Relaxed structures from a DFT study of interstitial H near the interface of pseudomorphic Si on Si0.75Ge0.25(001)

They can include metastable forms and reference structures, such as a clean host or a free molecule. Learned potentials proposed many of the starting structures, and made any amorphous part.

A periodic cell (Ge60HSi420, charge -1), relaxed in HSE06:
481
Lattice="12.287 12.287 0 -12.287 12.287 0 0 0 32.6992" pbc="T T T"
Si -0.617 1.873 0.69
Ge -1.85 5.527 0.713
Si 1.845 6.746 0.708
Si -6.768 8.003 0.706
Si 5.52 8.001 0.706
Ge -3.087 9.224 0.711
Ge 9.205 9.222 0.711
Ge 0.635 10.405 0.691
Si -7.978 11.675 0.715
Si 4.309 11.673 0.714
Si -4.3 12.894 0.686
Si 7.988 12.895 0.682
Si -0.613 14.159 0.687
Si -9.223 15.349 0.712
Si 3.065 15.348 0.709
Si -5.547 16.617 0.691
Si 6.74 16.617 0.688
Ge -1.847 17.814 0.714
Si 1.846 19.034 0.707
Ge 0.633 22.689 0.686
Si -6.125 6.169 2.044
Si 6.163 6.17 2.046
Si 2.428 17.183 2.05
Ge 0.011 0.023 2.073
Si -1.216 3.668 2.096
Si 2.425 4.897 2.052
Si -2.451 7.381 2.107
Si 1.242 8.558 2.1
Si -7.385 9.832 2.08
Si 4.9 9.83 2.079
Si -3.741 11.084 2.08
Si 8.55 11.086 2.074
Ge 0.012 12.314 2.079
Si -8.595 13.515 2.072
Si 3.692 13.514 2.07
Ge -4.909 14.755 2.075
Ge 7.377 14.755 2.073
Si -1.212 15.952 2.091
Si -2.446 19.667 2.111
Si 1.243 20.845 2.099
Si 0.607 4.31 3.443
Ge 4.287 5.549 3.42
Si -4.304 6.776 3.418
Si -9.219 9.224 3.449
Si -5.558 10.457 3.449
Si 6.734 10.454 3.437
Si -10.411 12.902 3.444
Si -6.771 14.109 3.446
Si 5.519 14.099 3.444
Si 0.608 16.605 3.441
Ge 4.287 17.836 3.42
Si -4.299 19.058 3.42
Si -3.038 3.059 3.459
Si -0.605 7.969 3.453
Si 3.068 9.22 3.453
Ge -1.888 11.678 3.483
Ge 10.4 11.678 3.479
Si 1.882 12.904 3.451
Si -3.03 15.347 3.453
Si -0.598 20.256 3.459
Ge 1.232 2.452 4.842
Ge -3.675 4.926 4.828
Si -0.002 6.138 4.82
Si 3.644 7.388 4.821
Si -4.924 8.599 4.762
Si 7.365 8.603 4.752
Si -1.211 9.799 4.802
Si -9.795 11.081 4.796
Si 2.488 11.078 4.799
Si -6.146 12.299 4.818
Si 6.141 12.289 4.814
Ge 1.218 14.746 4.844
Ge -3.675 17.201 4.823
Si 0.006 18.423 4.831
Si 3.645 19.677 4.814
Si -1.211 22.088 4.802
Si -2.481 13.547 4.869
Si 9.808 13.545 4.871
Ge 4.912 15.946 4.851
Ge -7.375 15.955 4.858
Si -0.645 1.845 6.231
Si -1.806 5.515 6.218
Si 1.816 6.763 6.183
Ge -6.756 7.96 6.172
Ge 5.536 7.984 6.165
Ge -3.067 9.165 6.17
Ge 0.625 10.468 6.192
Si -7.991 11.733 6.173
Si 4.297 11.726 6.17
Si -4.329 12.946 6.196
Si 7.956 12.934 6.188
Si -0.651 14.135 6.24
Si -5.517 16.59 6.233
Si 6.769 16.578 6.23
Si -1.808 17.804 6.213
Si 1.841 19.034 6.19
Ge -3.067 21.451 6.167
Ge 0.627 22.756 6.188
Si 3.058 3.09 6.262
Si 3.056 15.367 6.253
Si 1.228 8.59 7.547
Si 1.227 20.869 7.538
Si -0.003 0.034 7.601
Si -1.238 3.679 7.597
Si 2.381 4.928 7.55
Si -2.472 7.313 7.577
Ge -7.354 9.883 7.557
Ge 4.908 9.882 7.567
Ge -3.67 11.081 7.571
Ge 8.614 11.077 7.572
Si -0.004 12.322 7.601
Si -8.6 13.535 7.583
Si 3.684 13.525 7.577
Si 7.363 14.747 7.578
Si -4.922 14.761 7.583
Si -1.23 15.978 7.598
Si 2.451 17.212 7.581
Si -6.098 18.435 7.551
Si 6.138 18.394 7.582
Si -2.463 19.604 7.577
H -7.469 16.171 7.755
Si 4.4 5.186 8.712
Si -4.306 6.702 8.922
Si 6.768 10.447 8.95
Si -10.437 12.925 8.937
Si 1.849 12.916 8.94
Si -6.766 14.178 8.934
Si 5.522 14.157 8.929
Si -3.079 15.347 8.945
Si 9.202 15.339 8.943
Si 0.62 16.593 8.95
Si 4.302 17.781 8.937
Si -4.295 19.016 8.927
Ge -0.615 20.279 8.949
Ge 3.039 21.522 8.949
Si 0.595 4.313 8.954
Ge -0.62 7.987 8.952
Ge 3.047 9.177 8.983
Si -5.508 10.446 8.957
Si -1.816 11.685 8.975
Si 10.471 11.683 8.971
Ge 3.744 7.17 10.233
Si 1.271 2.483 10.296
Si -3.721 4.883 10.293
Si 0.034 6.138 10.337
Ge -4.899 8.574 10.316
Ge 7.371 8.583 10.33
Si -9.889 11.093 10.315
Si 2.402 11.07 10.301
Ge -6.11 12.318 10.302
Ge 6.171 12.312 10.317
Si -2.468 13.512 10.309
Si 9.822 13.509 10.308
Si 1.265 14.76 10.296
Si 4.91 15.965 10.322
Si -3.732 17.178 10.292
Si 0.027 18.419 10.325
Ge 3.693 19.624 10.347
Si -1.231 9.853 10.35
Si -7.361 15.927 10.392
Si -1.234 22.141 10.351
Ge -0.584 1.815 11.672
Si 3.065 3.081 11.718
Ge -1.87 5.563 11.666
Si 1.868 6.742 11.692
Si -6.735 7.943 11.727
Si 5.506 7.923 11.694
Si -3.062 9.246 11.711
Si 9.218 9.248 11.71
Si 0.618 10.433 11.697
Ge -8.02 11.688 11.689
Ge 4.255 11.677 11.691
Si -4.264 12.917 11.718
Si 8.025 12.92 11.718
Ge -0.589 14.097 11.676
Si 3.072 15.368 11.689
Si -5.529 16.586 11.714
Si 6.749 16.581 11.683
Ge -1.877 17.847 11.662
Si 1.826 19.021 11.725
Si 0.613 22.725 11.699
Si 1.26 8.588 13.029
Si 7.39 14.763 13.047
Si 1.25 20.89 13.045
Ge -1.228 3.694 13.097
Si 2.463 4.923 13.071
Si -2.501 7.407 13.065
Ge -7.363 9.802 13.104
Ge 4.927 9.783 13.09
Si -3.676 11.074 13.075
Si 8.609 11.073 13.077
Si 0.013 12.24 13.082
Si -8.649 13.531 13.077
Si 3.643 13.534 13.065
Si -4.886 14.759 13.056
Ge -1.23 15.98 13.096
Si 2.471 17.195 13.071
Si -6.137 18.42 13.08
Si 6.152 18.403 13.08
Si -2.503 19.695 13.061
Si 0.01 24.533 13.085
Si 0.655 4.3 14.436
Si 4.303 5.529 14.435
Si -4.309 6.765 14.441
Ge -0.618 8.02 14.416
Si -1.835 11.659 14.43
Si 10.449 11.663 14.43
Si -10.444 12.856 14.437
Si 1.845 12.861 14.429
Ge -6.76 14.134 14.438
Ge 5.526 14.131 14.436
Si 9.177 15.39 14.45
Si 0.654 16.583 14.434
Si 4.303 17.814 14.439
Si -4.311 19.055 14.441
Ge -0.628 20.306 14.422
Si 3.047 9.186 14.456
Si 6.79 10.45 14.458
Si -5.492 10.454 14.463
Si -3.105 15.385 14.458
Si 3.047 21.474 14.466
Ge 1.242 2.439 15.82
Si -3.697 4.934 15.811
Ge 0.017 6.13 15.832
Si 3.692 7.361 15.806
Si -4.906 8.603 15.807
Si 7.382 8.605 15.807
Si -1.238 9.859 15.825
Si -9.835 11.037 15.809
Si 2.455 11.037 15.8
Si -6.146 12.264 15.826
Si 6.141 12.26 15.823
Ge -2.474 13.515 15.817
Ge 9.807 13.52 15.814
Ge 1.243 14.724 15.82
Si -7.37 16.004 15.822
Si 4.917 16.001 15.824
Si -3.697 17.222 15.809
Ge 0.018 18.415 15.832
Si 3.691 19.647 15.81
Si -1.241 22.15 15.828
Si -0.623 1.845 17.209
Si -1.868 5.517 17.189
Si 1.882 6.763 17.199
Si -6.753 7.991 17.158
Si 5.533 7.992 17.156
Si -3.072 9.215 17.171
Si 9.213 9.216 17.172
Si 0.614 10.452 17.168
Si -7.995 11.66 17.165
Si 4.291 11.659 17.162
Si -4.335 12.886 17.198
Si 7.95 12.886 17.197
Si -0.62 14.13 17.212
Si -9.181 15.368 17.192
Si 3.106 15.367 17.194
Si -5.528 16.601 17.17
Si 6.759 16.601 17.171
Si -1.868 17.802 17.188
Si 1.881 19.049 17.202
Si 0.611 22.738 17.173
Si -1.239 3.688 18.545
Si 2.468 4.914 18.543
Si -6.143 6.153 18.524
Si 6.144 6.154 18.523
Si -2.459 7.374 18.527
Si 1.235 8.609 18.526
Si -7.375 9.825 18.522
Si 4.912 9.825 18.52
Si -3.694 11.048 18.535
Si 8.593 11.05 18.536
Si 0.002 12.282 18.538
Si 12.286 12.285 18.538
Si -8.591 13.51 18.525
Si 3.696 13.508 18.524
Si -4.923 14.751 18.526
Si 7.364 14.75 18.526
Si -1.238 15.974 18.545
Si 2.468 17.199 18.545
Si -2.458 19.66 18.526
Si 1.233 20.895 18.528
Si 0.614 4.304 19.883
Si 4.309 5.533 19.887
Si -4.302 6.763 19.88
Si -0.611 7.986 19.874
Si -9.214 9.22 19.882
Si 3.073 9.22 19.881
Si -5.536 10.438 19.883
Si 6.751 10.438 19.882
Si -1.846 11.667 19.882
Si 10.44 11.668 19.883
Si -10.44 12.905 19.878
Si 1.849 12.903 19.879
Si -6.757 14.129 19.883
Si 5.53 14.129 19.884
Si -3.081 15.354 19.886
Si 9.206 15.355 19.887
Si 0.614 16.59 19.884
Si 4.309 17.82 19.888
Si -4.302 19.05 19.879
Si -0.612 20.272 19.876
Si 1.228 2.459 21.23
Si -3.69 4.917 21.231
Si 0.001 6.147 21.232
Si 3.686 7.376 21.233
Si -4.919 8.6 21.236
Si 7.369 8.6 21.235
Si -1.229 9.826 21.231
Si -9.827 11.063 21.232
Si 2.461 11.062 21.233
Si -6.142 12.285 21.232
Si 6.145 12.285 21.232
Si -2.461 13.511 21.233
Si 9.826 13.512 21.233
Si 1.229 14.745 21.231
Si -7.371 15.974 21.234
Si 4.916 15.973 21.234
Si -3.691 17.204 21.23
Si 0 18.433 21.233
Si 3.686 19.663 21.234
Si -1.23 22.113 21.231
Si -0.616 1.843 22.58
Si 3.07 3.075 22.582
Si -1.844 5.53 22.579
Si 1.843 6.761 22.583
Si -6.76 7.987 22.587
Si 5.527 7.987 22.586
Si -3.073 9.214 22.584
Si 9.214 9.214 22.584
Si 0.614 10.445 22.58
Si -7.986 11.676 22.584
Si 4.302 11.675 22.584
Si -4.301 12.897 22.585
Si 7.986 12.897 22.585
Si -0.616 14.129 22.58
Si 3.07 15.362 22.582
Si -5.529 16.587 22.585
Si 6.758 16.587 22.585
Si -1.845 17.816 22.58
Si 1.842 19.048 22.584
Si 0.614 22.733 22.58
Si -0.002 0.001 23.932
Si -1.23 3.687 23.931
Si 2.456 4.917 23.933
Si 6.142 6.143 23.935
Si -2.458 7.371 23.933
Si 1.228 8.604 23.933
Si -7.373 9.832 23.934
Si 4.915 9.831 23.934
Si -3.686 11.056 23.937
Si 8.601 11.056 23.937
Si -0.002 12.288 23.933
Si -8.602 13.519 23.932
Si 3.685 13.519 23.933
Si -4.914 14.742 23.933
Si 7.373 14.742 23.934
Si -1.23 15.973 23.932
Si 2.455 17.204 23.933
Si 6.142 18.43 23.935
Si -2.459 19.657 23.933
Si 1.227 20.891 23.933
Si -3.072 3.07 25.284
Si 0.613 4.303 25.284
Si 4.298 5.529 25.284
Si -4.3 6.756 25.284
Si -0.616 7.988 25.284
Si -9.217 9.219 25.283
Si 3.071 9.219 25.283
Si -5.53 10.443 25.286
Si 6.757 10.443 25.286
Si -1.843 11.674 25.287
Si 10.444 11.674 25.287
Si -10.446 12.905 25.283
Si 1.841 12.905 25.283
Si -6.759 14.13 25.283
Si 5.528 14.13 25.283
Si -3.072 15.357 25.284
Si 0.612 16.59 25.284
Si 4.298 17.816 25.283
Si -4.301 19.043 25.285
Si -0.616 20.275 25.284
Si 1.228 2.462 26.635
Si -3.689 4.911 26.635
Si -0.002 6.145 26.636
Si 3.684 7.374 26.631
Si -4.914 8.6 26.634
Si 7.373 8.599 26.634
Si -1.229 9.83 26.636
Si -9.83 11.063 26.633
Si 2.457 11.062 26.633
Si -6.146 12.287 26.635
Si 6.141 12.287 26.634
Si -2.458 13.517 26.639
Si 9.83 13.517 26.639
Si 1.228 14.748 26.635
Si -7.374 15.973 26.633
Si 4.913 15.973 26.632
Si -3.69 17.198 26.635
Si -0.003 18.432 26.636
Si 3.684 19.661 26.63
Si -1.229 22.118 26.636
Si -0.613 1.848 27.989
Si 3.072 3.075 27.986
Si -1.847 5.527 27.985
Si 1.843 6.762 27.984
Si -6.759 7.984 27.979
Si 5.528 7.984 27.98
Si -3.073 9.218 27.986
Si 9.214 9.217 27.987
Si 0.616 10.446 27.984
Si -7.99 11.676 27.987
Si 4.298 11.675 27.986
Si -4.305 12.902 27.986
Si 7.982 12.902 27.985
Si -0.613 14.135 27.989
Si 3.073 15.362 27.985
Si -5.534 16.584 27.987
Si 6.753 16.585 27.986
Si -1.847 17.812 27.985
Si 1.843 19.049 27.983
Si 0.616 22.734 27.983
Si 0.005 0.003 29.334
Si -1.229 3.689 29.344
Si 2.459 4.92 29.335
Si 6.134 6.141 29.334
Si -2.464 7.37 29.332
Si 1.232 8.605 29.335
Si -7.371 9.827 29.327
Si 4.917 9.826 29.328
Si -3.688 11.062 29.338
Si 8.599 11.062 29.337
Si 0.005 12.289 29.334
Si -8.602 13.521 29.34
Si 3.686 13.52 29.338
Si -4.922 14.742 29.34
Si 7.365 14.742 29.339
Si -1.23 15.975 29.345
Si 2.459 17.207 29.333
Si 6.134 18.428 29.333
Si -2.465 19.655 29.331
Si 1.232 20.892 29.334
Si 0.621 4.306 30.689
Si 4.295 5.532 30.696
Si -4.314 6.76 30.679
Si -0.617 7.983 30.674
Si -9.205 9.211 30.685
Si 3.082 9.21 30.686
Si -5.537 10.447 30.683
Si 6.752 10.447 30.684
Si -1.84 11.682 30.682
Si 10.447 11.682 30.68
Si -10.442 12.904 30.691
Si 1.846 12.902 30.689
Si -6.763 14.133 30.7
Si 5.524 14.132 30.699
Si -3.079 15.356 30.69
Si 9.208 15.357 30.687
Si 0.622 16.592 30.688
Si 4.294 17.819 30.695
Si -4.313 19.046 30.68
Si -0.617 20.268 30.671
Si 1.231 2.462 32.043
Si -3.716 4.913 32.023
Si 0.019 6.157 32.032
Si -4.949 8.596 32.027
Si 7.34 8.596 32.028
Si -1.233 9.827 32.007
Si -9.79 11.063 32.027
Si 2.497 11.063 32.026
Si -6.145 12.285 32.046
Si 6.142 12.285 32.045
Si -2.455 13.517 32.046
Si 9.833 13.519 32.044
Si 1.233 14.747 32.039
Si -3.716 17.2 32.026
Si 0.019 18.443 32.031
Si -1.233 22.112 32.002
Si 3.683 7.373 32.055
Si -7.387 15.976 32.053
Si 4.901 15.976 32.051
Si 3.683 19.661 32.054
